Relaxed point defects in Ga3NO3 (Imm2)

Each is one defect in a periodic cell, named by the atoms that it adds and removes. Nearby atoms may have rearranged, and its site needn't be the most stable one. Unless it was free, the lattice is the bulk crystal's, which may come from another functional.

One O vacancy (Ga36N12O35, charge +2), relaxed in r2SCAN:
83
Lattice="5.8538 0 8.2933 5.8538 0 -8.2933 2.9269 8.8673 4.1467" pbc="T T T"
Ga 5.865 0.002 -7.115
Ga 7.234 2.959 -6.242
N 5.838 1.592 -6.133
Ga 5.82 1.49 -4.218
Ga 5.867 4.394 -4.181
O 4.446 0.001 -4.116
O 7.232 0.002 -4.144
O 7.246 2.926 -4.138
O 7.312 5.857 -4.105
Ga 8.774 2.964 -2.981
Ga 7.416 0.002 -2.246
O 5.865 4.544 -2.165
Ga 1.545 0.001 -2.093
Ga 4.291 0.001 -2.103
Ga 10.172 0.002 -2.094
O 5.872 1.341 -2.149
Ga 7.415 5.876 -2.07
Ga 10.162 5.911 -2.095
N 2.919 1.381 -1.983
N 8.799 4.518 -1.951
N 8.767 7.279 -1.986
N 8.75 1.358 -1.932
Ga 5.864 2.947 -1.076
Ga 2.903 1.488 -0.07
Ga 8.968 1.602 -0.071
Ga 8.748 7.38 -0.07
O 1.521 0.002 -0.004
O 4.296 0.002 -0.001
O 10.144 0.001 0.008
O 7.415 2.921 0.042
O 4.328 2.951 0.036
O 10.238 3.014 0.041
Ga 8.793 4.476 -0.035
O 4.323 5.923 -0.016
O 7.382 5.913 0
O 10.174 5.944 0.009
Ga 5.85 5.911 1.164
Ga 11.702 5.908 1.165
Ga 5.518 0.002 1.381
O 8.754 1.557 1.908
O 2.931 1.582 1.969
Ga 7.24 2.964 2.045
O 2.936 4.32 1.965
O 8.793 4.326 1.982
O 8.8 7.529 1.998
Ga 4.461 2.98 2.051
Ga 10.342 2.998 2.076
N 5.844 1.591 2.175
N 5.858 4.33 2.164
N 11.727 4.354 2.195
N 5.846 7.489 2.164
N 11.677 7.514 2.214
Ga 2.905 0.002 3.044
Ga 8.761 0.001 3.047
Ga 2.978 5.888 3.04
Ga 8.791 5.923 3.071
Ga 5.856 1.501 4.114
O 7.25 2.947 4.131
O 10.309 2.957 4.146
Ga 5.868 4.427 4.082
Ga 11.895 7.268 4.074
Ga 5.83 7.383 4.078
O 4.439 0.002 4.19
O 7.228 0.001 4.179
O 4.454 2.943 4.152
O 4.474 5.899 4.189
O 7.255 5.92 4.183
O 10.343 5.95 4.189
Ga 8.776 2.96 5.31
O 5.836 1.373 6.137
O 5.863 4.551 6.111
O 5.86 7.289 6.116
O 11.684 7.31 6.056
Ga 7.389 5.892 6.197
Ga 10.167 5.905 6.192
N 8.785 4.541 6.311
N 8.773 7.28 6.321
Ga 5.904 2.983 7.186
Ga 8.794 4.443 8.229
O 7.4 2.971 8.336
O 7.381 5.929 8.298
Ga 8.783 7.37 8.26
O 8.763 7.498 10.284

One O vacancy (Ga36N12O35, charge +1, atomic moments summing to 0.5 μB), relaxed in r2SCAN:
83
Lattice="5.8538 0 8.2933 5.8538 0 -8.2933 2.9269 8.8673 4.1467" pbc="T T T"
Ga 5.864 0.002 -7.117
Ga 7.235 2.958 -6.239
N 5.845 1.587 -6.125
Ga 5.838 1.488 -4.209
O 4.456 0.002 -4.111
O 7.251 0.002 -4.128
O 7.247 2.944 -4.14
O 7.274 5.892 -4.106
Ga 8.776 2.961 -2.98
Ga 7.405 0.002 -2.186
O 5.865 1.355 -2.158
O 5.859 4.545 -2.164
Ga 1.544 0.001 -2.09
Ga 4.293 0.001 -2.094
Ga 10.168 0.002 -2.089
Ga 7.407 5.892 -2.079
Ga 10.161 5.912 -2.093
N 2.919 1.382 -1.978
N 8.79 4.526 -1.962
N 8.772 7.285 -1.978
N 8.757 1.364 -1.943
Ga 5.858 2.951 -1.078
Ga 2.92 1.478 -0.059
Ga 8.88 1.542 -0.053
Ga 8.765 7.383 -0.062
O 1.525 0.002 -0.002
O 4.305 0.002 -0.006
O 10.156 0.002 0.007
O 7.402 2.942 0.042
O 4.322 2.959 0.035
O 10.201 2.979 0.041
Ga 8.785 4.46 -0.042
O 4.318 5.921 -0.008
O 7.384 5.914 0.001
O 10.173 5.927 0.006
Ga 5.808 0.002 1.175
Ga 5.848 5.911 1.164
Ga 11.702 5.911 1.166
O 8.77 1.574 1.946
O 2.925 1.59 1.974
Ga 4.465 2.96 2.048
O 2.929 4.326 1.973
O 8.786 4.326 1.983
O 8.791 7.516 1.989
Ga 7.228 2.962 2.051
Ga 10.334 2.98 2.068
N 5.851 1.579 2.164
N 5.848 4.332 2.168
N 11.717 4.346 2.184
N 5.846 7.488 2.169
N 11.684 7.507 2.204
Ga 2.939 0.001 3.04
Ga 8.77 0.002 3.058
Ga 2.953 5.903 3.051
Ga 8.785 5.919 3.069
Ga 5.856 1.486 4.093
O 4.454 2.941 4.15
O 7.245 2.95 4.139
O 10.311 2.956 4.148
Ga 5.857 4.423 4.088
Ga 11.712 4.41 4.104
Ga 11.807 7.329 4.093
Ga 5.847 7.393 4.087
O 4.45 0.002 4.199
O 7.239 0.001 4.186
O 4.466 5.905 4.189
O 7.248 5.911 4.182
O 10.329 5.929 4.189
Ga 8.775 2.96 5.311
O 5.84 1.37 6.132
O 5.856 4.545 6.119
O 5.852 7.281 6.12
O 11.696 7.297 6.093
Ga 7.393 5.91 6.195
Ga 10.155 5.91 6.198
N 8.775 4.539 6.315
N 8.778 7.292 6.31
Ga 5.88 2.967 7.198
Ga 8.784 4.447 8.235
Ga 8.782 7.384 8.238
O 7.393 2.965 8.336
O 7.381 5.929 8.297
O 8.767 7.5 10.278

One N vacancy (Ga36N11O36, charge +3), loosely relaxed in r2SCAN:
83
Lattice="5.8538 0 8.2933 5.8538 0 -8.2933 2.9269 8.8673 4.1467" pbc="T T T"
O 4.528 0.087 -4.152
O 7.211 2.887 -4.213
O 7.18 0.078 -4.144
O 7.253 5.894 -4.129
Ga 5.855 1.53 -3.912
Ga 8.786 8.477 -3.28
Ga 8.809 2.938 -2.985
Ga 1.563 0.01 -2.151
O 5.851 4.512 -2.184
Ga 7.374 5.888 -2.083
Ga 10.189 5.877 -2.079
N 2.937 1.383 -1.983
O 5.857 1.384 -2.035
N 8.777 1.363 -1.981
N 8.773 4.528 -1.992
N 8.782 7.276 -1.954
Ga 5.85 2.997 -1.007
Ga 2.931 1.487 -0.065
Ga 8.78 1.484 -0.064
Ga 8.752 4.462 -0.074
O 1.528 0.016 -0.027
O 4.294 0.011 0.025
O 4.328 5.913 -0.024
O 7.385 5.941 -0.019
O 10.16 5.91 0.002
Ga 8.773 7.395 -0.033
O 10.198 2.938 0.096
O 4.296 2.963 0.071
O 7.412 2.969 0.068
Ga 11.716 5.883 1.126
Ga 5.848 5.922 1.155
O 2.803 1.605 1.99
O 8.91 1.607 1.98
O 2.97 4.375 1.973
O 8.738 4.398 1.982
O 8.78 7.537 1.981
Ga 13.082 8.857 1.999
Ga 4.502 2.969 2.058
Ga 7.203 2.976 2.059
Ga 1.552 3.126 2.084
Ga 10.153 3.14 2.085
Ga 10.338 8.842 2.096
Ga 7.225 8.863 2.102
N 5.855 1.577 2.158
N 11.711 4.221 2.167
N 5.849 4.355 2.17
N 5.857 7.498 2.161
N 11.708 7.452 2.156
Ga 2.959 5.942 3.044
Ga 8.751 5.97 3.085
Ga 5.857 1.484 4.079
O 10.355 2.882 4.071
O 4.45 2.957 4.124
O 7.258 2.954 4.115
Ga 5.854 4.431 4.088
Ga 11.709 4.437 4.107
Ga 5.879 7.387 4.086
Ga 11.682 7.376 4.082
O 13.108 8.862 4.114
O 7.264 0.004 4.154
O 4.457 5.943 4.199
O 7.234 5.919 4.194
O 10.319 5.878 4.162
O 10.342 8.864 4.165
Ga 8.755 2.943 5.298
Ga 8.779 8.86 5.311
O 5.856 1.37 6.108
O 5.855 4.527 6.125
O 5.831 7.281 6.132
O 11.729 7.274 6.109
Ga 7.398 5.906 6.196
Ga 10.152 5.914 6.193
N 8.785 4.518 6.29
N 8.776 7.279 6.3
Ga 5.859 2.942 7.206
Ga 5.839 8.861 7.204
Ga 11.729 8.863 7.197
Ga 8.808 4.453 8.201
Ga 8.791 7.383 8.215
O 7.396 5.882 8.29
O 7.38 8.865 8.308
O 7.362 2.926 8.393
O 8.787 7.517 10.26

One N vacancy (Ga36N11O36, charge +1), loosely relaxed in r2SCAN:
83
Lattice="5.8538 0 8.2933 5.8538 0 -8.2933 2.9269 8.8673 4.1467" pbc="T T T"
Ga 5.858 0.118 -7.046
Ga 7.306 3.003 -6.226
Ga 5.859 1.468 -4.212
O 7.233 2.909 -4.198
O 4.479 0.025 -4.133
O 7.231 0.02 -4.129
O 7.24 5.892 -4.119
Ga 8.794 2.95 -2.989
O 5.854 1.372 -2.177
O 5.852 4.521 -2.187
Ga 1.543 0.006 -2.094
Ga 4.303 0.007 -2.091
Ga 7.4 5.931 -2.099
Ga 10.162 5.929 -2.099
N 2.926 1.381 -1.984
N 8.782 1.372 -1.985
N 8.776 4.545 -1.992
N 8.782 7.323 -1.968
Ga 5.854 2.949 -1.083
Ga 2.929 1.468 -0.066
Ga 8.785 1.463 -0.066
Ga 8.769 4.442 -0.071
O 1.528 0.031 0.02
O 4.318 0.008 0.002
O 10.182 0.019 0.015
O 4.315 2.953 0.046
O 7.396 2.951 0.041
O 4.322 5.908 -0.011
O 7.384 5.913 -0.007
O 10.176 5.898 0.002
Ga 8.78 7.366 -0.048
O 10.19 2.941 0.068
Ga 5.849 5.921 1.162
Ga 11.715 5.889 1.151
O 2.874 1.597 1.989
O 8.836 1.593 1.984
Ga 7.217 2.963 2.048
O 2.932 4.343 1.981
O 8.775 4.34 1.977
O 8.78 7.508 1.972
Ga 4.484 2.965 2.052
Ga 10.254 3.006 2.066
Ga 10.327 8.863 2.056
Ga 13.095 8.862 2.054
N 5.852 1.576 2.164
N 5.852 4.343 2.167
N 11.707 4.253 2.163
N 5.851 7.499 2.171
N 11.711 7.47 2.167
Ga 2.937 5.939 3.069
Ga 8.77 5.93 3.066
Ga 5.855 1.483 4.084
O 10.331 2.903 4.089
O 4.458 2.956 4.134
O 7.252 2.956 4.128
Ga 5.855 4.432 4.088
Ga 11.708 4.421 4.099
Ga 5.847 7.409 4.096
Ga 11.715 7.399 4.09
O 10.32 8.866 4.145
O 7.25 0 4.176
O 4.465 5.92 4.189
O 7.243 5.917 4.185
O 10.321 5.889 4.17
Ga 8.771 2.943 5.296
Ga 8.781 8.861 5.307
O 5.855 1.374 6.115
O 5.854 4.535 6.123
O 5.857 7.279 6.129
O 11.706 7.271 6.118
Ga 7.4 5.904 6.194
Ga 10.157 5.905 6.193
N 8.783 4.519 6.302
N 8.78 7.281 6.31
Ga 5.858 2.952 7.201
Ga 5.86 8.858 7.207
Ga 11.704 8.854 7.203
Ga 8.797 4.443 8.223
Ga 8.785 7.38 8.229
O 7.392 5.892 8.292
O 7.388 8.864 8.327
O 7.373 2.94 8.366
O 8.783 7.506 10.264

One N vacancy (Ga36N11O36, charge +2, atomic moments summing to 0.6 μB), loosely relaxed in r2SCAN:
83
Lattice="5.8538 0 8.2933 5.8538 0 -8.2933 2.9269 8.8673 4.1467" pbc="T T T"
O 7.22 2.894 -4.207
O 4.504 0.055 -4.142
O 7.203 0.05 -4.137
O 7.241 5.887 -4.122
Ga 5.854 1.501 -4.032
Ga 8.784 8.794 -3.055
Ga 8.803 2.943 -2.99
O 5.852 4.517 -2.187
Ga 1.546 0.006 -2.118
O 5.855 1.377 -2.103
Ga 7.387 5.911 -2.093
Ga 10.176 5.905 -2.094
N 2.93 1.379 -1.984
N 8.778 1.366 -1.986
N 8.774 4.537 -1.995
N 8.782 7.299 -1.966
Ga 5.852 2.974 -1.045
Ga 2.93 1.476 -0.066
Ga 8.784 1.471 -0.068
Ga 8.761 4.452 -0.075
O 1.53 0.02 -0.005
O 4.306 0.007 0.012
O 10.18 0.003 -0.012
O 4.325 5.909 -0.018
O 7.383 5.925 -0.014
O 10.171 5.902 -0.001
Ga 8.776 7.376 -0.045
O 10.193 2.939 0.078
O 4.307 2.957 0.058
O 7.405 2.96 0.051
Ga 11.717 5.885 1.136
Ga 5.848 5.919 1.157
O 2.841 1.603 1.99
O 8.87 1.599 1.98
O 2.95 4.364 1.983
O 8.761 4.365 1.978
O 8.779 7.52 1.975
Ga 13.089 8.859 2.026
Ga 4.492 2.967 2.054
Ga 7.212 2.967 2.051
Ga 1.509 3.071 2.074
Ga 10.203 3.07 2.071
Ga 10.332 8.847 2.078
Ga 7.226 8.864 2.079
N 5.854 1.575 2.16
N 11.708 4.236 2.163
N 5.853 4.346 2.167
N 5.851 7.496 2.166
N 11.71 7.459 2.161
Ga 8.762 5.947 3.073
Ga 2.947 5.953 3.068
Ga 5.856 1.483 4.082
O 10.343 2.889 4.078
O 4.456 2.956 4.127
O 7.256 2.954 4.119
Ga 5.856 4.431 4.088
Ga 11.707 4.429 4.101
Ga 5.86 7.396 4.092
Ga 11.704 7.387 4.087
O 7.257 0.002 4.167
O 4.466 5.926 4.193
O 7.24 5.919 4.188
O 10.321 5.882 4.166
O 10.331 8.863 4.153
Ga 8.761 2.941 5.298
Ga 8.78 8.859 5.307
O 5.854 1.374 6.112
O 5.855 4.532 6.124
O 5.845 7.281 6.131
O 11.716 7.272 6.115
Ga 7.399 5.905 6.195
Ga 10.154 5.91 6.193
N 8.784 4.517 6.295
N 8.778 7.28 6.306
Ga 5.86 2.949 7.203
Ga 5.85 8.861 7.206
Ga 11.715 8.858 7.201
Ga 8.804 4.447 8.214
Ga 8.788 7.381 8.223
O 7.395 5.885 8.29
O 7.383 8.864 8.317
O 7.37 2.934 8.378
O 8.783 7.511 10.258

One Ga vacancy (Ga35N12O36, charge -3), loosely relaxed in r2SCAN:
83
Lattice="5.8538 0 8.2933 5.8538 0 -8.2933 2.9269 8.8673 4.1467" pbc="T T T"
Ga 5.844 0.008 -7.117
Ga 7.23 2.957 -6.212
N 5.85 1.574 -6.092
Ga 5.846 1.472 -4.164
O 7.247 2.958 -4.156
O 7.272 5.989 -4.155
Ga 8.734 2.958 -2.967
O 5.852 1.143 -2.307
O 5.852 4.771 -2.307
Ga 1.559 0.002 -2.091
Ga 4.334 0.017 -2.109
Ga 7.37 0.023 -2.11
Ga 10.148 0.008 -2.094
Ga 7.369 5.892 -2.11
Ga 10.148 5.907 -2.094
N 2.911 1.367 -1.976
N 8.796 1.373 -1.996
N 8.796 4.543 -1.996
N 8.767 7.278 -1.989
Ga 2.966 1.508 -0.054
Ga 8.739 1.517 -0.071
Ga 2.966 4.407 -0.054
Ga 8.739 4.398 -0.071
Ga 8.768 7.359 -0.061
O 1.535 0.001 0.007
O 7.386 0.008 -0.01
O 10.179 0.032 -0.014
O 4.311 5.936 0.012
O 7.386 5.907 -0.01
O 10.179 5.882 -0.014
O 7.353 8.81 0.001
O 10.199 8.793 -0.008
O 10.223 2.957 0.05
O 4.142 2.957 0.174
O 7.555 2.957 0.157
Ga 5.862 0.025 1.145
Ga 5.862 5.89 1.145
Ga 11.698 5.907 1.176
O 8.77 7.408 1.95
O 2.896 1.555 2.031
O 8.809 1.582 2.022
Ga 4.479 2.957 2.015
Ga 7.231 2.957 2.005
O 8.808 4.333 2.022
O 2.896 4.36 2.031
Ga 10.321 2.957 2.076
N 5.855 1.573 2.192
N 5.855 4.342 2.192
N 11.704 4.341 2.202
N 5.864 7.485 2.16
N 11.693 7.504 2.157
Ga 8.77 0.017 3.057
Ga 2.935 5.934 3.06
Ga 8.77 5.898 3.057
Ga 5.857 1.503 4.095
O 10.302 2.957 4.142
Ga 5.857 4.412 4.095
Ga 11.7 4.442 4.131
O 10.28 5.973 4.148
Ga 5.865 7.401 4.08
Ga 11.695 7.422 4.086
O 7.238 0.004 4.194
O 4.454 2.957 4.158
O 7.257 2.958 4.168
O 4.472 5.928 4.184
O 7.238 5.91 4.194
O 7.238 8.846 4.159
Ga 8.824 2.958 5.344
O 5.855 1.375 6.12
O 5.855 4.54 6.12
O 5.861 7.26 6.123
O 11.696 7.375 6.097
Ga 7.412 5.913 6.202
Ga 10.189 5.898 6.184
N 8.765 4.548 6.318
N 8.791 7.296 6.306
Ga 5.854 2.957 7.209
Ga 5.862 8.848 7.207
Ga 8.791 7.382 8.226
O 7.389 5.915 8.3
O 7.399 8.855 8.33
O 7.338 2.957 8.354
O 8.788 7.522 10.269

One interstitial O atom (Ga36N12O37, charge -2), loosely relaxed in r2SCAN:
85
Lattice="5.8538 0 8.2933 5.8538 0 -8.2933 2.9269 8.8673 4.1467" pbc="T T T"
Ga 7.219 3.004 -6.262
N 5.836 1.571 -6.19
Ga 5.947 1.432 -4.332
O 7.267 3.008 -4.199
Ga 5.827 4.376 -4.16
O 7.212 5.902 -4.08
Ga 8.745 2.926 -2.992
Ga 8.75 8.816 -2.982
O 6.026 1.395 -2.494
Ga 4.4 0.088 -2.094
O 5.813 4.467 -2.134
Ga 7.342 5.856 -2.052
Ga 1.587 0.019 -2.022
N 8.811 1.358 -1.976
Ga 10.107 5.801 -2.045
N 8.735 7.232 -1.975
N 2.955 1.401 -1.903
N 8.721 4.48 -1.944
Ga 5.783 2.663 -1.005
O 5.158 0.889 -0.455
Ga 8.807 7.352 -0.065
O 10.261 8.796 -0.087
Ga 8.771 1.422 -0.046
Ga 8.716 4.389 -0.024
O 7.366 5.893 0.037
O 4.345 5.969 0.044
O 7.392 8.829 0.028
Ga 3.099 1.45 0.053
O 7.374 2.901 0.074
O 10.149 2.919 0.059
O 4.271 3.12 0.135
O 10.104 5.824 0.065
Ga 5.794 0.054 1.135
Ga 5.862 5.946 1.234
Ga 11.685 5.888 1.154
O 8.776 1.556 2.001
O 8.743 4.297 2.011
O 2.901 4.423 2.009
O 8.82 7.484 1.97
Ga 13.097 8.838 2.042
Ga 10.366 8.859 1.981
O 2.871 1.797 2.101
Ga 7.209 2.94 2.087
Ga 10.299 2.941 2.073
Ga 4.445 3.011 2.125
N 5.841 1.601 2.236
N 11.667 4.328 2.187
N 5.857 4.359 2.234
N 11.721 7.461 2.154
N 5.948 7.538 2.282
Ga 2.889 5.944 3.093
Ga 8.768 5.906 3.075
Ga 5.847 1.482 4.128
O 10.279 2.938 4.123
Ga 11.695 7.367 4.083
O 4.371 8.837 4.133
O 13.103 8.828 4.133
O 7.28 0.001 4.238
O 7.265 2.942 4.185
O 4.462 2.968 4.197
Ga 5.874 4.405 4.152
O 4.426 5.888 4.215
O 7.245 5.912 4.224
O 10.301 5.885 4.194
Ga 5.759 7.369 4.204
O 10.406 8.804 4.18
O 6.691 8.719 5.177
Ga 8.793 2.963 5.349
O 5.864 1.337 6.138
O 5.838 4.418 6.144
Ga 7.392 5.914 6.241
Ga 10.161 5.892 6.228
O 11.703 7.245 6.152
N 8.763 4.548 6.343
O 5.743 6.948 6.341
N 8.807 7.298 6.31
Ga 5.961 8.811 6.994
Ga 11.704 8.838 7.217
Ga 5.859 2.894 7.251
Ga 8.802 7.4 8.231
O 7.389 2.964 8.345
Ga 8.775 4.473 8.273
O 7.404 5.91 8.336
O 7.403 8.849 8.318
O 8.806 7.507 10.288

One interstitial N atom (Ga36N13O36, charge +1), loosely relaxed in r2SCAN:
85
Lattice="5.8538 0 8.2933 5.8538 0 -8.2933 2.9269 8.8673 4.1467" pbc="T T T"
Ga 5.916 0.018 -7.095
Ga 7.239 2.961 -6.24
N 5.864 1.593 -6.12
Ga 5.848 1.52 -4.212
O 7.228 2.976 -4.156
O 4.483 0.033 -4.1
O 7.245 0.022 -4.136
O 7.211 5.911 -3.988
Ga 8.768 2.929 -3.02
O 5.872 1.402 -2.17
O 5.808 4.564 -2.157
Ga 10.085 5.893 -2.187
Ga 1.611 0.046 -2.129
Ga 4.324 0.016 -2.089
Ga 7.352 0.069 -2.123
N 8.813 1.321 -1.976
N 2.962 1.417 -1.99
N 8.733 4.483 -2.006
Ga 7.373 5.877 -2.027
N 8.746 7.288 -1.993
Ga 5.826 2.988 -1.09
Ga 2.934 1.494 -0.067
Ga 8.773 1.515 -0.05
Ga 8.734 4.426 -0.087
O 10.088 5.841 -0.147
Ga 8.778 7.391 -0.082
O 1.548 0.041 -0.014
O 4.337 0.023 -0.03
O 7.373 2.943 0.027
O 4.303 2.988 0.031
O 10.175 2.979 0.021
O 4.286 5.948 -0.003
O 7.367 5.911 -0.002
O 10.215 0.104 0.069
Ga 11.634 5.605 0.846
Ga 5.858 0.019 1.134
Ga 5.824 5.936 1.156
N 11.391 7.288 1.72
O 2.934 1.608 1.968
O 8.771 1.612 1.973
Ga 4.461 2.981 2.038
O 8.783 4.343 1.963
O 2.888 4.362 1.958
O 8.787 7.508 1.95
N 5.854 1.597 2.13
Ga 10.318 2.945 2.053
Ga 7.223 2.993 2.057
N 5.836 4.352 2.147
N 5.875 7.516 2.149
N 11.691 4.321 2.153
N 12.431 7.177 2.415
Ga 2.947 0.01 3.049
Ga 2.771 5.98 2.993
Ga 8.796 0.064 3.103
Ga 8.785 5.929 3.05
Ga 5.858 1.517 4.045
O 4.451 2.954 4.125
O 7.237 2.987 4.121
O 10.31 2.994 4.131
Ga 5.819 4.459 4.059
Ga 11.687 4.47 4.079
O 4.396 5.943 4.127
Ga 5.826 7.417 4.067
O 10.378 8.828 4.09
O 4.457 0.02 4.231
O 7.247 0.056 4.173
O 7.234 5.935 4.158
O 10.356 6.006 4.16
Ga 11.808 7.504 4.331
Ga 8.769 2.987 5.286
O 5.916 1.464 6.109
O 5.828 4.582 6.09
O 5.837 7.304 6.096
Ga 7.39 5.949 6.152
Ga 10.133 5.931 6.195
O 11.697 7.319 6.228
Ga 4.5 0.192 6.317
N 8.76 4.563 6.281
N 8.773 7.324 6.298
Ga 5.862 3.017 7.185
Ga 8.783 4.464 8.207
O 7.378 5.917 8.226
Ga 8.778 7.432 8.216
O 7.379 2.996 8.318
O 8.86 7.623 10.25

One interstitial N atom (Ga36N13O36, charge +3), loosely relaxed in r2SCAN:
85
Lattice="5.8538 0 8.2933 5.8538 0 -8.2933 2.9269 8.8673 4.1467" pbc="T T T"
N 5.167 0.675 -6.272
N 5.984 1.464 -6.255
O 7.223 2.911 -4.192
O 4.508 0.076 -4.072
O 7.173 0.085 -4.12
O 7.28 5.915 -4.129
Ga 5.871 1.567 -3.852
Ga 8.82 8.085 -3.555
Ga 8.806 2.936 -2.973
O 5.858 4.531 -2.18
Ga 1.579 0.009 -2.146
Ga 7.379 5.87 -2.055
N 2.938 1.39 -1.968
O 5.861 1.399 -1.998
N 8.769 1.369 -1.963
N 8.772 4.505 -1.972
Ga 10.201 5.84 -2.037
N 8.801 7.217 -1.962
Ga 5.847 3.016 -0.993
Ga 2.926 1.49 -0.051
Ga 8.743 4.464 -0.061
O 4.301 0.013 0.028
O 7.42 0.008 0.031
Ga 8.771 1.501 -0.047
O 4.325 5.915 -0.013
O 7.387 5.945 -0.009
O 10.152 5.913 0.016
Ga 8.774 7.407 -0.03
O 10.185 2.945 0.123
O 4.298 2.972 0.072
O 7.398 2.991 0.083
Ga 11.712 5.897 1.136
Ga 5.852 0.006 1.178
Ga 5.85 5.924 1.164
O 2.846 1.613 1.992
O 8.816 1.665 2.003
O 2.965 4.343 1.956
O 8.717 4.434 2.003
O 8.78 7.547 2.004
Ga 13.059 8.854 1.994
Ga 4.492 2.952 2.065
Ga 7.19 2.97 2.076
Ga 1.524 3.117 2.08
Ga 10.134 3.215 2.118
N 11.687 7.458 2.147
Ga 10.336 8.844 2.107
Ga 7.224 8.86 2.113
N 5.845 1.577 2.178
N 11.713 4.274 2.178
N 5.832 4.356 2.186
N 5.867 7.49 2.165
Ga 2.955 5.878 2.992
Ga 8.793 0.012 3.067
Ga 8.75 5.993 3.106
O 13.119 8.79 4.036
Ga 5.846 1.488 4.098
O 10.353 2.897 4.089
O 4.445 2.967 4.138
O 7.248 2.963 4.135
Ga 5.852 4.423 4.104
Ga 11.722 4.455 4.11
Ga 5.896 7.387 4.088
Ga 11.67 7.38 4.074
O 4.477 8.845 4.097
O 7.25 0.004 4.171
O 7.226 5.919 4.21
O 10.323 5.894 4.18
O 4.409 5.982 4.199
Ga 8.751 2.952 5.314
O 5.851 1.365 6.117
O 5.85 4.527 6.134
O 5.833 7.274 6.144
O 11.739 7.292 6.118
Ga 7.402 5.917 6.21
Ga 10.16 5.935 6.207
N 8.791 4.535 6.288
N 8.78 7.291 6.307
Ga 5.846 2.931 7.222
Ga 5.824 8.866 7.204
Ga 8.803 4.447 8.192
Ga 8.787 7.385 8.22
O 7.4 5.889 8.3
O 7.372 8.862 8.317
O 7.364 2.939 8.383
O 8.788 7.501 10.285

One interstitial N atom (Ga36N13O36, charge -1), loosely relaxed in r2SCAN:
85
Lattice="5.8538 0 8.2933 5.8538 0 -8.2933 2.9269 8.8673 4.1467" pbc="T T T"
Ga 7.22 2.947 -6.242
N 5.826 1.586 -6.134
Ga 5.838 1.502 -4.215
O 7.251 2.955 -4.19
O 7.235 0.002 -4.137
O 4.453 0.054 -4.082
O 7.243 5.922 -4.113
Ga 8.782 2.978 -3.031
Ga 8.698 8.863 -2.994
O 5.837 1.364 -2.205
O 5.846 4.361 -2.232
Ga 1.537 0.017 -2.085
Ga 4.305 0.009 -2.092
Ga 7.394 0.033 -2.133
Ga 10.16 0.045 -2.131
Ga 7.442 5.82 -2.12
Ga 10.172 5.94 -2.095
N 2.924 1.39 -1.97
N 8.773 1.414 -2.045
N 8.827 4.525 -1.985
N 8.767 7.275 -1.996
O 5.856 6.72 -1.65
Ga 5.849 2.895 -1.086
O 10.25 0.162 -0.153
O 7.31 0.147 -0.142
Ga 8.78 1.533 -0.116
Ga 8.729 7.395 -0.079
O 1.524 0.005 0.001
O 4.323 0.002 0.003
Ga 2.924 1.464 -0.05
O 4.311 2.942 0.045
O 7.391 3.002 0.01
O 10.189 3.018 0.011
Ga 8.814 4.479 -0.048
O 10.198 5.948 -0.024
O 4.232 5.858 0.112
O 7.471 5.877 0.106
Ga 5.855 5.933 1.135
Ga 11.706 5.94 1.159
O 8.777 1.801 1.928
O 2.923 1.588 1.976
Ga 4.48 2.959 2.043
Ga 7.23 3.017 2.018
Ga 10.331 3.008 2.031
O 2.905 4.308 2.003
O 8.808 4.396 1.987
O 8.785 7.527 1.967
N 5.874 1.589 2.151
N 5.845 4.354 2.159
N 11.717 4.357 2.16
N 5.849 7.504 2.162
N 11.707 7.522 2.155
Ga 2.923 5.925 3.044
Ga 2.923 0.005 3.051
Ga 8.773 0.281 3.081
Ga 8.79 5.958 3.053
Ga 5.864 1.505 4.068
O 4.471 2.972 4.118
O 7.257 2.977 4.13
O 10.286 2.964 4.116
Ga 5.862 4.444 4.075
Ga 11.705 4.436 4.078
Ga 5.851 7.411 4.08
Ga 11.707 7.495 4.06
O 4.468 0.006 4.159
O 7.241 0.052 4.215
O 4.46 5.922 4.174
O 7.252 5.929 4.183
O 10.325 5.933 4.191
Ga 8.777 2.958 5.306
Ga 8.847 8.863 5.3
N 11.752 7.93 5.886
O 5.864 1.418 6.086
O 5.859 4.564 6.103
O 5.86 7.293 6.114
Ga 10.125 5.809 6.187
Ga 7.395 5.933 6.203
N 8.737 4.512 6.334
N 8.804 7.273 6.305
Ga 5.857 2.976 7.182
Ga 8.821 7.383 8.224
O 7.376 2.96 8.334
Ga 8.753 4.439 8.264
O 7.372 5.925 8.283
O 8.773 7.519 10.264
